Relaxed structures from a DFT study of the asymmetric 48.6° grain boundary (2 -5 0)/(-14 -1 8) (Σ87) in CsCl-type NiAl

They can include metastable forms and reference structures, such as a clean host or a free molecule. Learned potentials proposed many of the starting structures, and made any amorphous part.

A form of the boundary (176 Al and 176 Ni atoms), relaxed in r2SCAN:
352
Lattice="8.5913 0 0.0051 0 15.4218 -0.0118 3.1344 -6.1725 31.9328" pbc="T T T"
Al 0 7.711 0
Al 5.721 7.717 0.015
Ni 1.43 12.238 0.257
Ni 4.289 12.231 0.265
Ni 7.167 12.219 0.29
Al 2.859 1.336 0.529
Al 5.722 1.329 0.539
Al 8.598 1.331 0.525
Ni 1.423 5.841 0.743
Ni 4.31 5.826 0.755
Ni 7.155 5.849 0.757
Al 2.85 10.375 1.09
Al 5.728 10.375 1.102
Al 8.607 10.369 1.098
Ni 1.434 14.887 1.321
Ni 4.283 14.862 1.324
Ni 7.158 14.88 1.349
Al 2.849 3.993 1.573
Al 5.742 3.997 1.6
Al 8.588 3.991 1.589
Ni 1.439 8.483 1.87
Ni 4.297 8.526 1.894
Ni 7.171 8.514 1.889
Al 2.839 13.031 2.134
Al 5.736 13.013 2.139
Al 8.594 13.039 2.153
Ni 7.155 2.134 2.379
Ni 1.439 2.161 2.394
Ni 4.276 2.164 2.409
Al 2.904 6.61 2.57
Al 5.743 6.634 2.634
Al 8.569 6.622 2.624
Ni 4.259 11.167 2.937
Ni 7.2 11.138 2.965
Ni 1.427 11.178 2.965
Al 5.67 0.266 3.143
Al 2.872 0.276 3.166
Al 8.607 0.271 3.164
Ni 4.267 4.786 3.421
Ni 1.406 4.768 3.475
Ni 7.222 4.773 3.516
Al 2.847 9.315 3.769
Al 5.699 9.316 3.77
Al 8.665 9.271 3.804
Ni 4.274 13.801 3.972
Ni 1.439 13.893 4.049
Ni 7.144 13.887 4.032
Al 8.615 2.882 4.286
Al 2.853 2.966 4.311
Al 5.699 2.974 4.252
Ni 1.522 7.297 4.295
Ni 4.304 7.408 4.488
Ni 7.125 7.465 4.47
Al 5.71 11.924 4.744
Al 2.834 11.985 4.809
Al 8.611 12.059 4.785
Ni 7.067 1.059 4.854
Ni 1.492 1.057 4.967
Ni 4.258 1.124 5.046
Al 5.755 5.573 5.246
Al 2.771 5.505 5.36
Al 8.597 5.664 5.522
Ni 7.202 10.15 5.517
Ni 4.205 10.104 5.733
Al 5.683 -0.712 5.837
Ni 1.478 10.259 5.786
Al 2.891 -0.722 5.912
Al 8.6 -0.717 5.993
Ni 7.221 3.669 6.05
Ni 8.841 8.116 6.11
Ni 1.361 3.653 6.218
Al 2.774 8.118 6.239
Ni 4.269 3.81 6.267
Al 5.787 8.218 6.461
Ni 4.324 12.772 6.497
Ni 6.979 12.867 6.512
Ni 8.477 1.592 6.718
Ni 1.587 12.93 6.727
Al 5.733 1.851 6.774
Al 2.769 1.838 6.92
Ni 4.277 6.363 6.939
Al 8.585 11.387 7.305
Al 5.765 10.844 7.487
Ni 4.34 0.151 7.692
Ni 7.619 9.308 7.738
Al 6.181 4.921 7.778
Al 3.064 11.209 7.81
Ni 1.565 -0.105 8.018
Al 8.127 6.97 7.97
Al 1.373 9.147 8.117
Ni 8.692 4.68 8.161
Ni 2.042 6.784 8.319
Ni 3.931 8.858 8.326
Al 7.445 0.162 8.423
Ni 7.072 2.69 8.369
Al 2.682 4.38 8.388
Al 5.467 13.471 8.393
Al 9.377 2.274 8.71
Ni 7.828 13.13 8.926
Al 4.428 6.502 9.2
Ni 3.078 1.959 9.332
Al 6.222 8.577 9.367
Al 1.588 12.957 9.352
Ni 4.914 4.037 9.577
Al 8.121 10.67 9.648
Al 3.421 -0.456 9.75
Al 5.416 1.639 9.779
Ni 6.821 6.181 9.828
Ni 8.649 8.3 9.964
Ni 2.091 10.511 10.013
Al 9.259 5.918 10.242
Ni 3.911 12.581 10.188
Ni 5.928 -0.697 10.33
Al 7.352 3.9 10.256
Al 2.512 8.08 10.413
Al 4.434 10.216 10.526
Ni 7.779 1.484 10.57
Ni 1.192 3.561 10.66
Al 6.324 12.321 10.784
Al 8.307 -0.926 10.905
Ni 2.995 5.62 10.865
Al 1.6 1.142 11.11
Ni 4.863 7.827 11.17
Al 3.502 3.262 11.353
Ni 6.756 9.912 11.433
Ni 8.751 12.148 11.376
Ni 2.076 -1.275 11.608
Al 5.368 5.402 11.601
Ni 3.987 0.877 11.739
Al 7.263 7.54 11.809
Al 9.209 9.691 11.923
Ni 5.882 2.998 11.997
Al 2.517 11.783 12.045
Al 4.46 -1.512 12.196
Ni 7.798 5.186 12.215
Ni 9.67 7.284 12.292
Al 6.362 0.62 12.379
Ni 2.998 9.392 12.468
Al 8.299 2.773 12.585
Ni 4.9 11.511 12.643
Ni 6.843 -1.76 12.821
Al 1.591 4.882 12.758
Ni 8.767 0.373 12.946
Al 3.447 6.986 12.957
Ni 2.069 2.481 13.197
Al 5.344 9.127 13.199
Al 7.309 11.307 13.323
Ni 3.961 4.588 13.418
Al 9.215 -2.023 13.468
Al 2.539 0.086 13.625
Ni 5.831 6.74 13.644
Al 4.437 2.197 13.825
Ni 7.752 8.918 13.799
Ni 9.688 11.009 13.929
Al 6.348 4.351 14.029
Ni 3.022 -2.318 14.067
Ni 4.916 -0.18 14.222
Al 8.259 6.509 14.216
Ni 6.831 1.962 14.417
Al 1.569 8.609 14.365
Al 3.474 10.717 14.541
Ni 8.736 4.116 14.602
Al 5.402 -2.566 14.697
Ni 2.049 6.211 14.825
Al 7.314 -0.43 14.858
Al 9.225 1.692 15.041
Ni 3.936 8.319 15.022
Ni 5.86 10.479 15.187
Al 2.524 3.803 15.252
Ni 7.781 -2.812 15.365
Ni 9.686 -0.692 15.503
Al 4.42 5.932 15.466
Ni 3.014 1.388 15.701
Al 6.332 8.088 15.655
Al 8.257 10.222 15.821
Ni 4.915 3.532 15.864
Al 1.577 12.323 15.951
Al 3.488 -0.997 16.106
Ni 6.829 5.693 16.062
Ni 8.731 7.837 16.225
Al 5.413 1.137 16.271
Ni 2.059 9.917 16.423
Al 7.324 3.293 16.46
Ni 3.964 12.037 16.562
Ni 5.885 -1.254 16.74
Al 9.22 5.422 16.674
Ni 7.809 0.906 16.905
Al 2.52 7.533 16.886
Ni 9.696 3.014 17.101
Al 4.431 9.655 17.068
Al 6.343 11.791 17.229
Ni 3.009 5.109 17.324
Al 8.271 -1.492 17.386
Ni 4.914 7.263 17.509
Al 10.176 0.616 17.561
Al 3.486 2.716 17.71
Ni 6.829 9.405 17.705
Al 5.397 4.874 17.897
Ni 8.722 11.542 17.859
Ni 2.057 -1.784 17.997
Ni 3.993 0.307 18.127
Al 7.307 7.028 18.102
Ni 5.914 2.485 18.282
Al 9.206 9.139 18.301
Ni 7.783 4.637 18.508
Al 2.53 11.248 18.458
Al 4.435 -2.082 18.604
Al 6.401 0.097 18.727
Ni 9.676 6.743 18.73
Al 8.298 2.239 18.969
Ni 2.978 8.852 18.98
Ni 4.902 10.985 19.105
Al 10.154 4.342 19.168
Ni 6.845 -2.287 19.284
Al 3.446 6.452 19.341
Ni 8.747 -0.167 19.458
Al 5.383 8.605 19.547
Ni 2.075 1.941 19.634
Ni 3.946 4.039 19.711
Al 7.284 10.737 19.73
Al 9.228 -2.558 19.881
Ni 5.863 6.227 19.929
Al 2.536 -0.466 20.003
Al 4.482 1.684 20.117
Ni 7.758 8.348 20.188
Al 6.377 3.823 20.325
Ni 9.668 10.5 20.318
Ni 2.994 -2.923 20.55
Ni 4.989 -0.687 20.493
Al 8.243 5.963 20.573
Ni 6.882 1.398 20.757
Al 10.145 8.083 20.816
Al 3.438 10.151 21.021
Al 5.42 -3.096 21.142
Ni 8.75 3.605 21.061
Ni 10.552 5.664 21.266
Al 7.311 -0.991 21.4
Ni 3.965 7.741 21.357
Al 9.233 1.145 21.513
Ni 5.817 9.921 21.596
Ni 7.834 -3.356 21.739
Al 2.486 3.307 21.684
Al 4.393 5.325 21.671
Ni 9.653 -1.286 21.913
Ni 3.096 0.925 21.963
Ni 4.924 3.044 22.099
Al 6.329 7.586 22.147
Al 8.324 9.681 22.176
Al 3.624 -1.445 22.278
Ni 6.831 5.188 22.349
Al 10.157 -3.732 22.574
Al 5.523 0.648 22.56
Ni 8.666 7.266 22.594
Al 7.317 2.723 22.727
Ni 3.917 -3.905 23.001
Al 2.368 6.951 23.216
Al 6.278 -4.246 23.534
Al 9.063 4.845 23.538
Al 4.299 9.063 23.503
Ni 7.814 0.367 23.601
Ni 9.703 2.441 23.607
Ni 4.673 6.535 23.557
Al 10.372 0.078 23.809
Ni 3.053 4.545 23.766
Ni 10.18 9.33 23.908
Al 3.618 2.255 23.956
Al 8.681 -1.984 24.116
Al 5.563 4.304 24.148
Ni 4.126 -0.083 24.188
Ni 7.404 9.073 24.234
Al 5.98 -1.619 24.44
Al 3.159 -2.162 24.621
Ni 7.468 2.862 24.987
Al 8.976 7.387 25.006
Ni 10.158 -3.706 25.199
Al 6.012 7.374 25.152
Ni 3.268 7.633 25.209
Ni 4.766 -3.642 25.415
Ni 7.421 -3.547 25.429
Al 5.958 1.007 25.465
Al 8.971 1.107 25.687
Ni 7.475 5.415 25.659
Ni 10.384 5.572 25.709
Ni 2.904 1.109 25.817
Ni 4.523 5.556 25.876
Al 3.145 9.942 25.933
Al 8.853 9.947 26.014
Ni 10.267 -1.034 26.141
Al 6.062 9.937 26.089
Ni 7.54 -0.879 26.193
Ni 4.543 -0.925 26.409
Al 3.148 3.561 26.404
Al 8.974 3.72 26.566
Al 5.99 3.652 26.68
Ni 7.487 8.101 26.88
Ni 10.253 8.168 26.96
Al 3.134 -2.834 27.142
Al 8.911 -2.76 27.117
Ni 4.677 8.166 27.072
Al 6.035 -2.7 27.182
Ni 7.441 1.816 27.438
Ni 4.62 1.76 27.456
Ni 10.223 1.928 27.632
Al 3.129 6.342 27.641
Al 8.891 6.259 27.615
Al 6.045 6.251 27.674
Ni 4.601 -4.662 27.894
Ni 10.306 -4.668 27.877
Ni 7.471 -4.576 27.954
Al 3.08 -0.046 28.122
Al 6.046 -0.091 28.156
Al 8.897 -0.09 28.158
Ni 4.523 4.451 28.411
Ni 7.477 4.439 28.506
Ni 10.338 4.456 28.451
Al 8.873 8.949 28.76
Al 3.138 8.954 28.762
Al 6.075 8.959 28.783
Ni 10.318 -1.953 28.961
Ni 4.544 -1.913 28.962
Ni 7.486 -1.942 28.989
Al 3.176 2.603 29.302
Al 6.002 2.591 29.292
Al 8.841 2.614 29.356
Ni 4.589 7.091 29.547
Ni 7.469 7.06 29.517
Ni 10.306 7.064 29.533
Al 3.15 -3.814 29.774
Al 6.009 -3.788 29.787
Al 8.905 -3.806 29.792
Ni 4.574 0.711 30.037
Ni 7.448 0.699 30.032
Ni 10.306 0.742 30.056
Al 3.157 5.234 30.337
Al 6.003 5.228 30.326
Al 8.896 5.232 30.353
Ni 4.587 -5.655 30.577
Ni 10.311 -5.662 30.606
Ni 7.462 -5.637 30.603
Al 6.017 -1.15 30.825
Al 3.138 -1.144 30.828
Al 8.895 -1.15 30.836
Ni 4.59 3.376 31.169
Ni 7.435 3.399 31.171
Ni 10.321 3.383 31.184
Al 3.147 7.894 31.401
Al 6.023 7.896 31.387
Al 8.886 7.889 31.398
Ni 4.578 -2.994 31.636
Ni 7.455 -3.006 31.661
Ni 10.315 -3.013 31.669
Al 6.024 1.508 31.912

A form of the boundary (177 Al and 177 Ni atoms), relaxed in r2SCAN:
354
Lattice="8.5913 0 0.004 0 15.4218 -0.0061 -3.4171 -1.5073 32.1264" pbc="T T T"
Ni 0 7.711 0
Ni 5.725 7.706 0.009
Al 1.444 12.234 0.258
Al 4.288 12.234 0.265
Al 7.161 12.232 0.266
Ni -0.003 1.329 0.522
Ni 2.865 1.331 0.521
Ni 5.729 1.317 0.55
Al 1.434 5.854 0.8
Al 4.287 5.856 0.808
Al 7.161 5.853 0.806
Ni 0 10.368 1.047
Ni 2.871 10.358 1.046
Ni 5.72 10.359 1.051
Al 1.43 14.888 1.328
Al 4.291 14.887 1.332
Al 7.169 14.893 1.336
Ni -0.001 3.981 1.591
Ni 2.856 3.971 1.591
Ni 5.726 3.983 1.605
Al 1.422 8.519 1.863
Al 4.301 8.516 1.878
Al 7.159 8.51 1.873
Ni 0.018 13.002 2.125
Ni 5.718 13.02 2.116
Ni 2.869 13.028 2.157
Al 1.419 2.132 2.393
Al 4.298 2.126 2.396
Al 7.164 2.133 2.408
Ni 0.011 6.679 2.657
Ni 2.844 6.678 2.678
Ni 5.722 6.656 2.656
Al 1.457 11.145 2.891
Al 7.147 11.146 2.891
Al 4.297 11.151 2.917
Ni 0.029 0.284 3.224
Ni 2.85 0.269 3.179
Ni 5.72 0.27 3.208
Al 1.444 4.791 3.429
Al 4.251 4.786 3.418
Al 7.171 4.793 3.436
Ni 2.831 9.312 3.714
Ni -0.025 9.309 3.774
Ni 5.784 9.296 3.789
Al 7.185 13.859 3.92
Al 1.442 13.824 4.005
Al 4.274 13.822 4.01
Ni 2.847 2.916 4.24
Ni 0.004 2.985 4.305
Ni 5.724 2.977 4.295
Al 4.262 7.477 4.527
Al 7.191 7.389 4.563
Al 1.431 7.48 4.585
Ni 0.024 11.888 4.645
Ni 5.745 11.973 4.716
Ni 2.856 11.944 4.809
Al 4.267 1.053 5.026
Al 7.182 1.138 5.032
Al 1.426 1.107 5.073
Ni 0.08 5.56 5.224
Ni 5.637 5.563 5.153
Ni 2.835 5.601 5.321
Al 4.323 10.091 5.529
Al 1.327 10.057 5.664
Al 7.145 10.093 5.805
Ni 5.732 14.659 5.765
Ni 2.83 14.633 5.934
Ni 0.087 14.718 5.857
Al 4.271 3.743 6.12
Al 1.455 3.751 6.185
Al 7.18 3.792 6.255
Ni 5.768 8.131 6.323
Al 7.309 12.832 6.332
Ni -0.031 8.152 6.489
Ni 2.84 8.314 6.529
Al 1.405 12.715 6.654
Ni 5.629 1.891 6.797
Al 4.326 12.73 6.755
Ni 2.867 1.806 6.857
Ni 0.104 2.004 7.018
Ni 7.096 6.095 6.991
Al 4.279 6.336 7.075
Al 1.348 6.316 7.19
Ni 2.861 10.856 7.239
Al 7.247 0.282 7.524
Al 4.319 -0.089 7.795
Al 1.509 0.057 7.944
Ni 2.912 4.602 7.94
Al 4.786 9.414 8.055
Ni 6.13 13.742 8.062
Ni 0.168 4.374 8.335
Ni -0.048 13.641 8.343
Ni 7.291 9.155 8.419
Al 6.778 11.445 8.358
Ni 5.679 7.162 8.634
Ni 0.666 11.202 8.629
Al 4.147 2.557 8.66
Al 6.1 4.643 8.698
Al 1.291 8.846 8.68
Ni 2.544 13.293 8.729
Al -0.599 6.76 9
Ni 6.528 2.162 9.152
Al 3.02 10.934 9.505
Al 0.287 1.992 9.591
Ni 1.712 6.435 9.601
Al 4.793 13 9.687
Al 6.83 -0.311 9.903
Ni 3.543 8.496 9.864
Al 2.084 4.02 10.032
Al 4.051 6.098 10.06
Ni 5.418 10.612 10.136
Ni 0.736 -0.393 10.289
Ni 7.193 12.765 10.285
Ni 2.605 1.645 10.454
Al 5.978 8.347 10.536
Al -0.725 10.371 10.547
Ni 4.605 3.769 10.615
Al 1.05 12.594 10.615
Ni 6.419 5.942 10.841
Al 3.055 14.686 10.825
Al 5.008 1.356 11.03
Ni -0.186 8.022 10.965
Al 6.983 3.536 11.152
Ni 1.592 10.092 11.189
Al 0.247 5.612 11.386
Ni 3.408 12.281 11.457
Ni -1.165 1.196 11.626
Al 2.123 7.729 11.639
Ni 5.402 14.368 11.697
Ni 0.745 3.196 11.876
Al 3.967 9.855 11.895
Ni 2.637 5.349 12.024
Al 5.851 11.988 12.099
Al -0.748 14.156 12.195
Al 1.185 0.829 12.306
Ni 4.508 7.46 12.28
Al 3.132 2.958 12.465
Ni 6.397 9.633 12.505
Ni -0.32 11.75 12.573
Al 5.018 5.091 12.662
Ni 1.609 13.843 12.754
Ni 3.574 0.556 12.909
Al 6.924 7.228 12.877
Ni 5.519 2.707 13.079
Al 0.188 9.342 13.062
Ni -1.172 4.835 13.218
Al 2.036 11.449 13.258
Ni 0.7 6.947 13.497
Al 3.963 13.588 13.467
Al 5.965 0.343 13.574
Al -0.709 2.441 13.723
Ni 2.563 9.058 13.712
Al 1.195 4.558 13.898
Ni 4.422 11.201 13.916
Al 3.077 6.675 14.111
Ni 6.372 13.36 14.069
Ni -0.253 0.049 14.184
Ni 1.691 2.158 14.324
Al 4.96 8.812 14.326
Ni 3.577 4.303 14.499
Al 6.855 10.954 14.506
Al 0.178 13.062 14.647
Ni 5.469 6.429 14.724
Al 2.118 -0.236 14.803
Ni -1.247 8.564 14.912
Al 4.074 1.914 14.953
Al 5.977 4.036 15.129
Ni 0.638 10.666 15.124
Al -0.739 6.15 15.335
Ni 2.541 12.785 15.317
Ni 4.497 -0.466 15.439
Ni 6.456 1.635 15.611
Al 1.135 8.278 15.557
Ni -0.234 3.763 15.76
Al 3.024 10.401 15.762
Al 4.937 12.536 15.924
Ni 1.658 5.885 15.969
Al -1.701 14.662 16.058
Al 0.252 1.366 16.203
Ni 3.531 8.017 16.158
Al 2.165 3.501 16.365
Ni 5.423 10.139 16.368
Ni -1.267 12.267 16.516
Al 4.054 5.624 16.57
Ni 0.692 14.368 16.689
Ni 2.648 1.117 16.811
Al 5.928 7.752 16.792
Ni 4.551 3.236 17.003
Al -0.788 9.866 16.999
Ni 6.436 5.338 17.215
Al 1.115 11.988 17.175
Al 3.071 14.138 17.325
Ni -0.28 7.473 17.403
Al 5.011 0.84 17.48
Al -1.666 2.948 17.621
Ni 1.612 9.599 17.629
Al 0.229 5.09 17.802
Ni 3.498 11.744 17.803
Ni 5.442 13.853 17.944
Al 2.112 7.227 18.016
Ni -1.182 0.542 18.058
Ni 0.767 2.701 18.212
Al 3.994 9.344 18.23
Ni 2.627 4.844 18.416
Al 5.899 11.461 18.404
Ni 4.489 6.954 18.63
Al -0.776 13.559 18.553
Al 1.226 0.313 18.66
Al 3.153 2.453 18.87
Ni 6.361 9.067 18.909
Ni -0.33 11.195 19.048
Al 5.001 4.56 19.065
Ni 1.615 13.346 19.219
Al -1.735 6.674 19.25
Ni 3.58 0.059 19.373
Al 0.171 8.811 19.465
Ni 5.51 2.152 19.554
Ni -1.208 4.269 19.622
Al 2.057 10.944 19.663
Ni 0.681 6.442 19.848
Al 4.004 13.073 19.821
Al 5.938 -0.254 19.932
Al -0.662 1.914 20.029
Ni 2.552 8.553 20.103
Al 1.222 4.047 20.232
Ni 4.444 10.706 20.252
Ni -0.213 -0.466 20.431
Al 3.066 6.173 20.488
Ni 6.354 12.706 20.501
Ni 1.781 1.62 20.671
Al 4.942 8.29 20.741
Ni 3.597 3.81 20.938
Al -1.794 10.366 20.976
Al 0.182 12.546 21.097
Ni 5.375 5.88 21.163
Al 2.134 -0.784 21.303
Ni -1.23 7.96 21.286
Al 4.139 1.308 21.512
Ni 0.585 10.133 21.512
Al 5.914 3.531 21.58
Al -0.789 5.555 21.592
Ni 2.584 12.257 21.673
Ni -2.004 1.137 21.843
Ni 4.453 14.295 21.838
Ni -0.229 3.289 21.992
Al 1.138 7.804 22.067
Al 3.105 9.881 22.095
Al -1.641 14.213 22.224
Ni 1.647 5.406 22.264
Al 0.396 0.902 22.441
Ni 3.477 7.467 22.526
Al 4.902 11.91 22.536
Al 2.169 2.968 22.622
Ni -1.339 11.74 22.975
Al 5.788 7.142 23.127
Ni 2.645 0.609 23.398
Al 3.898 5.056 23.447
Al -0.911 9.258 23.429
Ni 4.523 2.7 23.498
Ni -0.49 6.74 23.494
Al 1.042 11.345 23.467
Ni -2.102 4.747 23.709
Ni 5.237 0.261 23.784
Al -1.589 2.457 23.769
Ni 5.021 9.528 23.792
Ni -0.94 0.16 24.065
Al 0.403 4.488 24.073
Ni 2.278 9.3 24.187
Al 3.68 13.845 24.184
Al 0.87 13.991 24.332
Al -2.058 13.62 24.604
Ni 2.328 3.045 24.889
Al 3.841 7.586 24.937
Al 0.91 7.566 25.052
Ni -1.907 7.806 25.136
Ni 5.085 11.898 25.11
Ni -0.44 12.011 25.331
Ni 2.322 12.096 25.27
Al 0.864 1.172 25.373
Al 3.784 1.187 25.473
Ni 2.349 5.588 25.598
Ni 5.22 5.75 25.639
Al -2.12 1.07 25.795
Ni -0.579 5.771 25.805
Al -1.991 10.11 25.873
Al 3.734 10.151 25.942
Al 0.918 10.159 26.008
Ni 2.359 -0.731 26.193
Ni 5.102 -0.816 26.27
Al -1.956 3.809 26.322
Ni -0.543 -0.757 26.363
Al 3.862 3.844 26.463
Al 0.866 3.811 26.599
Ni 2.355 8.301 26.806
Ni 5.109 8.342 26.904
Ni -0.447 8.339 26.974
Al -1.993 12.764 27.095
Al 0.922 12.848 27.101
Al 3.763 12.794 27.054
Ni 2.333 1.958 27.319
Ni -0.556 1.929 27.412
Ni 5.165 2.014 27.482
Al 3.758 6.422 27.542
Al 0.927 6.424 27.601
Al -2.002 6.513 27.565
Ni -0.535 10.924 27.832
Ni 5.186 10.917 27.822
Ni 2.342 10.986 27.887
Al 0.915 0.08 28.117
Al 3.747 0.078 28.122
Al -1.995 0.043 28.207
Ni -0.595 4.606 28.338
Ni 2.358 4.59 28.413
Ni 5.214 4.593 28.354
Al -1.982 9.109 28.691
Al 0.938 9.116 28.709
Al 3.745 9.111 28.698
Ni -0.531 13.632 28.92
Ni 2.339 13.633 28.948
Ni 5.16 13.617 28.904
Al -1.958 2.756 29.237
Al 0.892 2.751 29.21
Al 3.732 2.757 29.236
Ni 2.345 7.224 29.449
Ni -0.533 7.245 29.472
Ni 5.178 7.223 29.471
Al -1.975 11.769 29.719
Al 0.891 11.776 29.731
Al 3.77 11.77 29.735
Ni -0.529 0.882 30.011
Ni 2.32 0.874 29.97
Ni 5.171 0.9 30.002
Al 0.888 5.386 30.249
Al -1.969 5.391 30.254
Al 3.767 5.383 30.264
Ni -0.537 9.919 30.522
Ni 2.333 9.93 30.536
Ni 5.19 9.921 30.537
Al -1.979 -0.991 30.791
Al 0.898 -0.985 30.795
Al 3.759 -0.986 30.799
Ni -0.53 3.543 31.076
Ni 2.318 3.544 31.081
Ni 5.189 3.534 31.08
Al -1.972 8.049 31.321
Al 0.902 8.046 31.32
Al 3.755 8.048 31.327
Ni -0.539 12.585 31.577
Ni 2.324 12.571 31.607
Ni 5.192 12.572 31.605
Al -1.972 1.669 31.861
Al 0.901 1.668 31.862
Al 3.745 1.668 31.869
Ni -0.535 6.196 32.118
